Relaxed structures from a DFT study of these cases:
- tetrakis(dimethylamido)hafnium adsorbed on a full inhibitor layer of diethyl sulfide (bound by Et2S → C4H9S* + ½ H2; 2.7 per nm²) on bare Cu(111)
- the reaction Hf(NMe2)4 → Hf(NMe2)3* + NMe2* (Hf(NMe2)4 = tetrakis(dimethylamido)hafnium) at a full inhibitor layer of diethyl sulfide (bound by Et2S → C4H9S* + ½ H2; 2.7 per nm²) on bare Cu(111)
- the reaction Hf(NMe2)4 → C8H23HfN4* + H* (by C-H scission; Hf(NMe2)4 = tetrakis(dimethylamido)hafnium) at a full inhibitor layer of diethyl sulfide (bound by Et2S → C4H9S* + ½ H2; 2.7 per nm²) on bare Cu(111)
- the reaction [C4H9S]* + Hf(NMe2)4 → NMe2* + [C4H9S]Hf(NMe2)3* (Hf(NMe2)4 = tetrakis(dimethylamido)hafnium) at a full inhibitor layer of diethyl sulfide (bound by Et2S → C4H9S* + ½ H2; 2.7 per nm²) on bare Cu(111)
- tetrakis(dimethylamido)hafnium adsorbed on a full inhibitor layer of diethyl sulfide (bound by Et2S → C4H9S* + ½ H2; 2.7 per nm²), less one molecule per cell, on bare Cu(111)
- the reaction Hf(NMe2)4 → Hf(NMe2)3* + NMe2* (Hf(NMe2)4 = tetrakis(dimethylamido)hafnium) at a full inhibitor layer of diethyl sulfide (bound by Et2S → C4H9S* + ½ H2; 2.7 per nm²), less one molecule per cell, on bare Cu(111)
- the reaction Hf(NMe2)4 → C8H23HfN4* + H* (by C-H scission; Hf(NMe2)4 = tetrakis(dimethylamido)hafnium) at a full inhibitor layer of diethyl sulfide (bound by Et2S → C4H9S* + ½ H2; 2.7 per nm²), less one molecule per cell, on bare Cu(111)
- the reaction [C4H9S]* + Hf(NMe2)4 → NMe2* + [C4H9S]Hf(NMe2)3* (Hf(NMe2)4 = tetrakis(dimethylamido)hafnium) at a full inhibitor layer of diethyl sulfide (bound by Et2S → C4H9S* + ½ H2; 2.7 per nm²), less one molecule per cell, on bare Cu(111)

They can include metastable forms and reference structures, such as a clean host or a free molecule. Learned potentials proposed many of the starting structures, and made any amorphous part.

A slab (C24Cu108H60HfN4S4), relaxed in r2SCAN+rVV10 with the first 54 atoms held:
201
Lattice="13.0813 0 0 -6.5407 11.3288 0 0 0 30" pbc="T T F"
Cu 2.907 0 6
Cu 7.267 0 6
Cu 11.628 0 6
Cu 0.727 1.259 6
Cu 5.087 1.259 6
Cu 9.448 1.259 6
Cu -1.454 2.518 6
Cu 2.907 2.518 6
Cu 7.267 2.518 6
Cu 0.727 3.776 6
Cu 5.087 3.776 6
Cu 9.448 3.776 6
Cu -1.454 5.035 6
Cu 2.907 5.035 6
Cu 7.267 5.035 6
Cu -3.634 6.294 6
Cu 0.727 6.294 6
Cu 5.087 6.294 6
Cu -1.454 7.553 6
Cu 2.907 7.553 6
Cu 7.267 7.553 6
Cu -3.634 8.811 6
Cu 0.727 8.811 6
Cu 5.087 8.811 6
Cu -5.814 10.07 6
Cu -1.453 10.07 6
Cu 2.907 10.07 6
Cu 1.454 0 8.056
Cu 5.814 0 8.056
Cu 10.174 0 8.056
Cu -0.727 1.259 8.056
Cu 3.634 1.259 8.056
Cu 7.994 1.259 8.056
Cu 1.454 2.518 8.056
Cu 5.814 2.518 8.056
Cu 10.174 2.518 8.056
Cu -0.727 3.776 8.056
Cu 3.634 3.776 8.056
Cu 7.994 3.776 8.056
Cu -2.907 5.035 8.056
Cu 1.454 5.035 8.056
Cu 5.814 5.035 8.056
Cu -0.727 6.294 8.056
Cu 3.634 6.294 8.056
Cu 7.994 6.294 8.056
Cu -2.907 7.553 8.056
Cu 1.454 7.553 8.056
Cu 5.814 7.553 8.056
Cu -5.087 8.811 8.056
Cu -0.727 8.811 8.056
Cu 3.634 8.811 8.056
Cu -2.907 10.07 8.056
Cu 1.454 10.07 8.056
Cu 5.814 10.07 8.056
Cu 6.534 1.245 10.072
Cu 10.905 1.23 10.104
Cu 2.178 1.253 10.094
Cu 0 2.527 10.106
Cu 4.332 2.504 10.093
Cu 8.726 2.521 10.096
Cu 6.543 3.777 10.096
Cu 10.876 3.764 10.099
Cu 0 5.008 10.107
Cu 4.356 5.034 10.107
Cu 8.715 5.01 10.13
Cu -2.193 6.296 10.115
Cu 2.17 6.264 10.084
Cu 6.543 6.275 10.079
Cu -0.031 7.537 10.111
Cu 4.35 7.545 10.068
Cu 8.709 7.546 10.131
Cu 2.169 8.795 10.062
Cu 6.543 8.829 10.108
Cu -4.383 10.042 10.133
Cu 4.372 10.048 10.115
Cu -0.013 10.053 10.097
Cu -2.174 11.301 10.1
Cu 2.174 11.324 10.071
Cu 6.528 11.305 10.132
Cu 2.163 3.754 10.15
Cu -2.182 8.815 10.15
Cu 7.299 0.003 12.111
Cu 9.421 1.231 12.102
Cu 0.73 1.269 12.074
Cu 5.119 1.278 12.097
Cu 7.247 2.479 12.092
Cu 11.633 2.484 12.095
Cu 5.087 3.767 12.095
Cu -1.471 5.015 12.089
Cu 2.926 5.052 12.137
Cu 0.733 6.292 12.116
Cu 5.058 6.297 12.143
Cu 9.428 6.276 12.131
Cu 2.862 7.54 12.097
Cu 7.231 7.568 12.122
Cu 0.743 8.788 12.111
Cu 5.051 8.771 12.147
Cu 2.865 10.043 12.068
Cu -3.613 11.324 12.078
Cu 11.554 0.003 12.204
Cu 2.935 2.456 12.205
Cu 9.483 3.69 12.243
Cu 7.202 5.003 12.164
Cu -1.431 7.492 12.216
Cu -3.655 8.802 12.189
Cu -1.381 10.149 12.213
Cu 0.678 3.802 12.273
Cu -5.779 10.106 12.302
H 5.82 7.525 13.09
S 8.264 5.329 14.147
S -2.293 8.475 14.129
C 9.151 3.788 14.238
C -1.309 9.951 14.228
S 2.672 3.398 14.294
C 0.939 3.819 14.282
S 5.237 10.509 14.331
C -6.053 10.551 14.268
H 0.765 0.275 14.41
H 2.619 8.886 14.369
H 8.45 2.999 14.522
H 3.577 6.541 14.521
H -0.302 9.666 14.542
H 3.713 0.104 14.68
H 9.562 1.067 14.719
H 0.361 2.967 14.656
H 1.272 5.913 14.694
H -2.112 4.722 14.866
H 5.363 0.59 15.04
H 10.982 2.983 15.039
H -0.365 5.372 15.011
H 5.597 4.319 15.055
C 0.682 5.078 15.084
C -1.873 11.073 15.076
C 10.354 3.869 15.152
H 7.45 8.627 15.171
H 4.728 7.636 15.303
C -5.42 9.687 15.34
H -4.337 9.806 15.307
C 2.227 8.635 15.354
H 6.74 6.485 15.54
C 3.882 6.968 15.493
H 11.926 1.201 15.6
H -2.763 6.678 15.602
C 11.315 0.302 15.719
C 9.835 0.615 15.678
C 7.258 5.535 15.691
H 1.357 9.164 15.728
C -2.444 7.7 15.812
H 2.699 11.034 15.784
H 4.121 2.472 15.938
C 6.295 4.386 15.895
H 2.112 0.966 16.048
C 3.114 2.883 16.026
H 6.825 3.433 15.966
H -0.322 7.327 16.006
H 4.185 6.141 16.14
N 2.768 7.694 16.094
H -2.023 10.798 16.133
H 10.095 3.97 16.219
H 0.924 4.96 16.15
H -3.254 8.209 16.34
H 7.323 9.955 16.354
H 9.56 1.309 16.477
H 7.961 5.651 16.521
C 2.146 1.888 16.63
H 3.17 3.803 16.617
C -1.142 7.758 16.582
H 5.062 11.13 16.648
H 1.133 2.295 16.671
H 5.722 4.511 16.821
H -0.875 8.786 16.832
H -1.237 7.201 17.519
H 2.446 1.633 17.651
H 6.372 8.297 17.734
H 5.515 6.759 17.847
H 2.289 10.31 17.901
H 0.532 10.475 17.94
Hf 2.755 7.608 18.235
H 1.308 4.175 18.304
H 0.597 5.787 18.372
C 5.747 7.679 18.393
C 1.404 10.163 18.533
N 4.534 8.375 18.792
C 1.31 5.117 18.869
N 2.635 5.711 18.919
H 5.438 10.282 18.93
H 3.707 3.892 18.961
N 1.298 8.781 18.97
H 6.352 7.397 19.266
H -0.774 8.844 19.369
H 1.498 10.852 19.384
C 3.606 4.83 19.527
C 4.834 9.584 19.529
H 4.586 5.307 19.57
H 3.916 10.094 19.824
H 0.923 4.906 19.877
C 0.173 8.565 19.851
H 0.109 7.514 20.141
H 5.405 9.363 20.442
H 3.317 4.562 20.553
H 0.266 9.163 20.768

A slab (C16Cu108H36S4), relaxed in r2SCAN+rVV10 with the first 54 atoms held:
164
Lattice="13.0813 0 0 -6.5407 11.3288 0 0 0 25" pbc="T T F"
Cu 2.907 0 6
Cu 7.267 0 6
Cu 11.628 0 6
Cu 0.727 1.259 6
Cu 5.087 1.259 6
Cu 9.448 1.259 6
Cu -1.454 2.518 6
Cu 2.907 2.518 6
Cu 7.267 2.518 6
Cu 0.727 3.776 6
Cu 5.087 3.776 6
Cu 9.448 3.776 6
Cu -1.454 5.035 6
Cu 2.907 5.035 6
Cu 7.267 5.035 6
Cu -3.634 6.294 6
Cu 0.727 6.294 6
Cu 5.087 6.294 6
Cu -1.454 7.553 6
Cu 2.907 7.553 6
Cu 7.267 7.553 6
Cu -3.634 8.811 6
Cu 0.727 8.811 6
Cu 5.087 8.811 6
Cu -5.814 10.07 6
Cu -1.453 10.07 6
Cu 2.907 10.07 6
Cu 1.454 0 8.056
Cu 5.814 0 8.056
Cu 10.174 0 8.056
Cu -0.727 1.259 8.056
Cu 3.634 1.259 8.056
Cu 7.994 1.259 8.056
Cu 1.454 2.518 8.056
Cu 5.814 2.518 8.056
Cu 10.174 2.518 8.056
Cu -0.727 3.776 8.056
Cu 3.634 3.776 8.056
Cu 7.994 3.776 8.056
Cu -2.907 5.035 8.056
Cu 1.454 5.035 8.056
Cu 5.814 5.035 8.056
Cu -0.727 6.294 8.056
Cu 3.634 6.294 8.056
Cu 7.994 6.294 8.056
Cu -2.907 7.553 8.056
Cu 1.454 7.553 8.056
Cu 5.814 7.553 8.056
Cu -5.087 8.811 8.056
Cu -0.727 8.811 8.056
Cu 3.634 8.811 8.056
Cu -2.907 10.07 8.056
Cu 1.454 10.07 8.056
Cu 5.814 10.07 8.056
Cu 6.535 1.248 10.072
Cu 10.903 1.231 10.098
Cu 2.181 1.254 10.096
Cu 0 2.525 10.102
Cu 4.332 2.507 10.093
Cu 8.719 2.516 10.083
Cu 6.546 3.785 10.1
Cu 10.872 3.761 10.098
Cu -0.009 5.008 10.094
Cu 4.341 5.02 10.095
Cu 8.717 5.007 10.135
Cu -2.199 6.294 10.12
Cu 2.178 6.259 10.099
Cu 6.541 6.281 10.088
Cu -0.032 7.532 10.103
Cu 8.723 7.545 10.12
Cu 4.361 7.558 10.104
Cu -2.18 8.816 10.147
Cu 2.173 8.788 10.068
Cu 6.527 8.833 10.141
Cu -4.377 10.041 10.128
Cu -0.014 10.054 10.084
Cu 4.361 10.052 10.101
Cu -2.173 11.305 10.097
Cu 2.173 11.317 10.072
Cu 6.531 11.305 10.12
Cu 2.16 3.764 10.158
Cu 7.285 0.007 12.101
Cu 9.415 1.218 12.092
Cu 0.726 1.254 12.073
Cu 5.114 1.281 12.099
Cu 7.245 2.49 12.09
Cu 11.619 2.476 12.096
Cu 5.099 3.769 12.094
Cu -1.492 5.004 12.088
Cu 0.73 6.279 12.1
Cu 5.062 6.295 12.114
Cu 2.874 7.531 12.124
Cu 7.232 7.569 12.088
Cu 0.739 8.781 12.087
Cu 2.842 10.036 12.075
Cu -3.6 11.326 12.084
Cu 11.549 0.012 12.165
Cu 2.927 2.456 12.197
Cu 9.464 3.66 12.229
Cu 0.635 3.792 12.241
Cu 2.935 5.05 12.191
Cu 7.194 5.054 12.184
Cu 9.424 6.267 12.156
Cu -1.429 7.481 12.204
Cu -3.636 8.791 12.193
Cu 5.031 8.756 12.203
Cu -1.373 10.143 12.2
Cu -5.735 10.098 12.279
S 8.363 5.277 14.138
S -2.226 8.456 14.125
S 5.286 10.155 14.094
S 2.611 3.546 14.169
C 8.981 3.604 14.204
C -1.211 9.918 14.205
C 0.853 3.817 14.252
C 7.028 10.476 14.26
H 8.129 2.938 14.387
H 0.594 0.216 14.483
H -0.205 9.618 14.51
H 0.365 2.914 14.631
H 3.836 0.084 14.683
H 1.093 5.906 14.73
H 2.587 11.324 14.71
H -0.546 5.31 14.94
H 5.495 0.552 15.031
H -2.145 4.031 15.027
H 5.552 4.655 14.951
H 7.68 8.568 15.041
H 10.458 2.343 15.1
C 0.506 5.046 15.069
C -1.75 11.042 15.067
C 10.09 3.368 15.21
H 2.568 9.628 15.197
C -5.368 9.626 15.309
H 6.944 6.66 15.42
H -4.314 9.903 15.367
C 2.915 10.624 15.486
H 4.223 2.587 15.618
C 7.33 5.66 15.627
H -2.507 6.584 15.558
C 4.418 10.656 15.653
H 2.191 1.091 15.811
C 3.23 2.987 15.828
C 6.209 4.667 15.826
C -2.284 7.627 15.791
H 11.332 0.329 15.885
H -0.133 7.468 15.947
H 6.592 3.655 15.979
H 0.689 4.914 16.146
H -1.889 10.761 16.121
H 9.762 3.5 16.251
H -3.134 8.048 16.333
H 7.278 9.75 16.311
H 3.336 3.877 16.45
H 4.756 9.963 16.426
H 2.426 10.9 16.425
C 2.321 1.956 16.462
H 8.006 5.715 16.484
C -0.982 7.794 16.546
H 1.335 2.372 16.674
H 5.615 4.938 16.702
H -0.816 8.833 16.831
H 2.749 1.609 17.407
H -1.003 7.194 17.46

A slab (C24Cu108H60HfN4S4, net moment 0.6 μB), relaxed in r2SCAN+rVV10 with the first 54 atoms held:
201
Lattice="13.0813 0 0 -6.5407 11.3288 0 0 0 30" pbc="T T F"
Cu 2.907 0 6
Cu 7.267 0 6
Cu 11.628 0 6
Cu 0.727 1.259 6
Cu 5.087 1.259 6
Cu 9.448 1.259 6
Cu -1.454 2.518 6
Cu 2.907 2.518 6
Cu 7.267 2.518 6
Cu 0.727 3.776 6
Cu 5.087 3.776 6
Cu 9.448 3.776 6
Cu -1.454 5.035 6
Cu 2.907 5.035 6
Cu 7.267 5.035 6
Cu -3.634 6.294 6
Cu 0.727 6.294 6
Cu 5.087 6.294 6
Cu -1.454 7.553 6
Cu 2.907 7.553 6
Cu 7.267 7.553 6
Cu -3.634 8.811 6
Cu 0.727 8.811 6
Cu 5.087 8.811 6
Cu -5.814 10.07 6
Cu -1.453 10.07 6
Cu 2.907 10.07 6
Cu 1.454 0 8.056
Cu 5.814 0 8.056
Cu 10.174 0 8.056
Cu -0.727 1.259 8.056
Cu 3.634 1.259 8.056
Cu 7.994 1.259 8.056
Cu 1.454 2.518 8.056
Cu 5.814 2.518 8.056
Cu 10.174 2.518 8.056
Cu -0.727 3.776 8.056
Cu 3.634 3.776 8.056
Cu 7.994 3.776 8.056
Cu -2.907 5.035 8.056
Cu 1.454 5.035 8.056
Cu 5.814 5.035 8.056
Cu -0.727 6.294 8.056
Cu 3.634 6.294 8.056
Cu 7.994 6.294 8.056
Cu -2.907 7.553 8.056
Cu 1.454 7.553 8.056
Cu 5.814 7.553 8.056
Cu -5.087 8.811 8.056
Cu -0.727 8.811 8.056
Cu 3.634 8.811 8.056
Cu -2.907 10.07 8.056
Cu 1.454 10.07 8.056
Cu 5.814 10.07 8.056
Cu 6.534 1.245 10.072
Cu 10.904 1.23 10.103
Cu 2.178 1.253 10.095
Cu -0.001 2.526 10.106
Cu 4.332 2.504 10.092
Cu 8.725 2.52 10.096
Cu 6.543 3.777 10.095
Cu 10.875 3.763 10.099
Cu -0.003 5.006 10.102
Cu 4.356 5.034 10.109
Cu 8.715 5.01 10.13
Cu -2.195 6.296 10.115
Cu 2.171 6.262 10.085
Cu 6.544 6.276 10.079
Cu -0.033 7.536 10.108
Cu 4.353 7.546 10.068
Cu 8.709 7.548 10.133
Cu 2.17 8.796 10.062
Cu 6.541 8.829 10.111
Cu -4.383 10.042 10.135
Cu 4.371 10.048 10.117
Cu -0.016 10.056 10.093
Cu -2.175 11.3 10.102
Cu 2.174 11.322 10.073
Cu 6.527 11.305 10.131
Cu 2.162 3.754 10.15
Cu -2.184 8.815 10.152
Cu 7.297 0.002 12.111
Cu 9.419 1.229 12.102
Cu 0.729 1.269 12.075
Cu 5.117 1.275 12.097
Cu 7.246 2.478 12.092
Cu 11.629 2.483 12.094
Cu 5.088 3.765 12.094
Cu -1.476 5.013 12.088
Cu 2.927 5.05 12.144
Cu 0.731 6.288 12.107
Cu 5.059 6.297 12.143
Cu 9.426 6.276 12.132
Cu 2.864 7.538 12.089
Cu 7.231 7.57 12.125
Cu 0.738 8.789 12.095
Cu 2.863 10.038 12.076
Cu -3.612 11.323 12.081
Cu 11.551 0.004 12.201
Cu 2.933 2.455 12.203
Cu 9.48 3.688 12.244
Cu 7.201 5.003 12.161
Cu -1.432 7.489 12.214
Cu -3.653 8.803 12.196
Cu 5.05 8.77 12.156
Cu -1.378 10.144 12.218
Cu 0.67 3.802 12.265
Cu -5.779 10.109 12.301
H 5.818 7.519 13.097
S 8.268 5.333 14.141
S -2.289 8.466 14.136
C 9.14 3.784 14.239
C -1.292 9.936 14.232
S 2.662 3.437 14.269
C 0.924 3.838 14.273
S 5.236 10.504 14.322
C -6.056 10.574 14.262
H 0.748 0.303 14.404
H 8.428 3.002 14.516
H 2.365 8.801 14.45
H -0.289 9.642 14.549
H 3.477 6.577 14.594
H 3.743 0.104 14.683
H 9.563 1.067 14.704
H 0.359 2.98 14.652
H 1.257 5.931 14.703
H -2.123 4.7 14.895
H 5.398 0.575 15.045
H -0.389 5.397 14.975
H 10.957 2.959 15.051
H 5.59 4.363 15.063
C 0.654 5.096 15.073
C -1.846 11.064 15.079
C 10.335 3.848 15.165
H 7.464 8.659 15.171
H 4.679 7.681 15.276
C -5.411 9.72 15.334
H -4.328 9.846 15.294
H 6.753 6.516 15.522
C 3.851 7.011 15.534
C 2.119 8.621 15.497
H -2.788 6.677 15.608
C 11.284 0.263 15.728
C 9.808 0.59 15.658
H 11.907 1.159 15.653
C 7.265 5.564 15.682
H 2.663 11.012 15.727
C -2.474 7.7 15.822
H 4.142 2.522 15.891
C 6.295 4.424 15.897
H 2.14 1.01 16.028
C 3.136 2.93 15.995
H 6.817 3.466 15.966
H 1.298 9.162 15.95
H 0.869 4.974 16.145
H -0.357 7.322 16.079
H -2 10.79 16.136
H 10.064 3.94 16.229
H 4.215 6.191 16.157
N 2.791 7.737 16.226
H -3.297 8.211 16.327
H -5.745 9.991 16.348
H 9.519 1.268 16.466
H 7.97 5.683 16.511
C 2.179 1.931 16.611
H 3.198 3.851 16.584
C -1.193 7.759 16.626
H 5 11.06 16.649
H 1.166 2.335 16.668
H 5.73 4.557 16.826
H -0.928 8.788 16.877
H 2.497 1.678 17.627
H -1.318 7.209 17.565
H 6.464 8.357 17.76
H 5.594 6.825 17.859
H 2.406 10.357 18.021
H 0.65 10.533 18.04
H 1.418 4.25 18.301
Hf 2.859 7.672 18.342
H 0.715 5.864 18.398
C 5.851 7.729 18.421
C 1.513 10.217 18.645
C 1.413 5.175 18.894
N 4.658 8.422 18.875
H 3.797 3.933 19.002
N 2.737 5.761 18.993
H 5.575 10.321 19.025
N 1.394 8.836 19.082
H 6.48 7.417 19.269
H -0.688 8.894 19.431
H 1.6 10.908 19.495
C 3.693 4.857 19.59
C 4.985 9.613 19.627
H 4.675 5.327 19.66
H 0.996 4.937 19.884
C 0.249 8.621 19.936
H 4.079 10.123 19.958
H 0.182 7.572 20.23
H 5.58 9.372 20.519
H 3.39 4.562 20.606
H 0.317 9.225 20.852

A slab (C16Cu108H36S4), relaxed in r2SCAN+rVV10 with the first 54 atoms held:
164
Lattice="13.0813 0 0 -6.5407 11.3288 0 0 0 25" pbc="T T F"
Cu 2.907 0 6
Cu 7.267 0 6
Cu 11.628 0 6
Cu 0.727 1.259 6
Cu 5.087 1.259 6
Cu 9.448 1.259 6
Cu -1.454 2.518 6
Cu 2.907 2.518 6
Cu 7.267 2.518 6
Cu 0.727 3.776 6
Cu 5.087 3.776 6
Cu 9.448 3.776 6
Cu -1.454 5.035 6
Cu 2.907 5.035 6
Cu 7.267 5.035 6
Cu -3.634 6.294 6
Cu 0.727 6.294 6
Cu 5.087 6.294 6
Cu -1.454 7.553 6
Cu 2.907 7.553 6
Cu 7.267 7.553 6
Cu -3.634 8.811 6
Cu 0.727 8.811 6
Cu 5.087 8.811 6
Cu -5.814 10.07 6
Cu -1.453 10.07 6
Cu 2.907 10.07 6
Cu 1.454 0 8.056
Cu 5.814 0 8.056
Cu 10.174 0 8.056
Cu -0.727 1.259 8.056
Cu 3.634 1.259 8.056
Cu 7.994 1.259 8.056
Cu 1.454 2.518 8.056
Cu 5.814 2.518 8.056
Cu 10.174 2.518 8.056
Cu -0.727 3.776 8.056
Cu 3.634 3.776 8.056
Cu 7.994 3.776 8.056
Cu -2.907 5.035 8.056
Cu 1.454 5.035 8.056
Cu 5.814 5.035 8.056
Cu -0.727 6.294 8.056
Cu 3.634 6.294 8.056
Cu 7.994 6.294 8.056
Cu -2.907 7.553 8.056
Cu 1.454 7.553 8.056
Cu 5.814 7.553 8.056
Cu -5.087 8.811 8.056
Cu -0.727 8.811 8.056
Cu 3.634 8.811 8.056
Cu -2.907 10.07 8.056
Cu 1.454 10.07 8.056
Cu 5.814 10.07 8.056
Cu 2.152 1.236 10.095
Cu 6.535 1.244 10.092
Cu 10.879 1.242 10.109
Cu 0.005 2.506 10.137
Cu 4.349 2.518 10.092
Cu 8.716 2.497 10.098
Cu 2.143 3.764 10.108
Cu 6.517 3.778 10.103
Cu 10.901 3.767 10.086
Cu 0 5.01 10.106
Cu 4.356 5.024 10.113
Cu 8.701 5.025 10.081
Cu -2.181 6.284 10.078
Cu 2.163 6.291 10.076
Cu 6.533 6.254 10.137
Cu -0.011 7.546 10.08
Cu 4.361 7.519 10.118
Cu -4.352 7.556 10.121
Cu 2.182 8.82 10.105
Cu 6.528 8.79 10.077
Cu -4.356 10.039 10.11
Cu 4.339 10.045 10.087
Cu -0.02 10.063 10.112
Cu -2.185 11.307 10.091
Cu 2.187 11.3 10.134
Cu 6.54 11.321 10.091
Cu -2.187 8.827 10.156
Cu 7.249 0.003 12.122
Cu 5.059 1.268 12.1
Cu 2.869 2.488 12.079
Cu 7.231 2.51 12.076
Cu 11.58 2.509 12.11
Cu 9.476 3.772 12.103
Cu -1.478 5.036 12.122
Cu 2.838 5.04 12.076
Cu -3.609 6.282 12.101
Cu 0.71 6.313 12.123
Cu -1.441 7.516 12.108
Cu 2.883 7.512 12.111
Cu 7.264 7.532 12.108
Cu 0.713 8.792 12.098
Cu 5.1 8.776 12.12
Cu 7.244 10.014 12.093
Cu -3.655 11.326 12.089
Cu 5.086 11.281 12.064
Cu 0.718 1.189 12.2
Cu 9.429 1.282 12.193
Cu 4.988 3.733 12.18
Cu 7.356 4.971 12.191
Cu 5.065 6.307 12.227
Cu 0.669 3.822 12.278
Cu -3.641 8.757 12.265
Cu 2.934 9.984 12.251
Cu -1.42 10.127 12.264
S 5.442 4.974 14.13
C 7.17 4.528 14.159
C 3.155 10.286 14.239
S 8.845 0.54 14.264
S 0.038 1.826 14.269
C 0.515 3.565 14.278
C -1.61 10.215 14.267
H 7.219 3.465 14.424
S -3.296 9.599 14.37
H 4.203 10.474 14.49
H 2.655 3.329 14.59
H -0.941 9.418 14.601
H 4.45 0.944 14.737
H -0.322 4.113 14.717
H 7.947 6.428 14.814
H -2.402 6.808 14.846
H 2.009 4.94 14.89
H 1.486 9.071 14.901
H 6.87 10.362 14.895
H 6.137 0.507 15.015
C 1.802 3.873 15.011
H 9.072 5.085 14.971
H 3.051 8.275 14.977
C 5.108 0.146 15.097
C 8.023 5.371 15.083
C 2.541 9.229 15.144
H 10.626 1.691 15.378
H 9.101 2.577 15.409
H 1.883 0.955 15.559
C 9.557 1.599 15.589
C 0.803 0.98 15.718
H 3.821 5.36 15.833
C -2.329 7.358 15.789
C -3.338 8.487 15.838
C 6.769 10.912 15.838
C 4.861 5.042 15.886
H -1.307 7.729 15.882
H -4.365 8.116 15.859
H 4.446 2.932 16.103
H 1.753 3.657 16.089
H 7.755 5.26 16.144
H 5.711 10.94 16.104
H 2.614 9.474 16.211
H -1.649 11.311 16.163
H 5.436 5.841 16.358
H 0.577 1.588 16.597
H 6.078 3.396 16.583
C 5.033 3.712 16.589
H -2.506 6.659 16.61
H -5.777 10.351 16.608
H -3.193 9.127 16.712
C 9.275 1.085 16.987
H 8.205 0.94 17.15
H 9.776 0.132 17.163
H 4.712 3.789 17.632
H 9.643 1.796 17.731
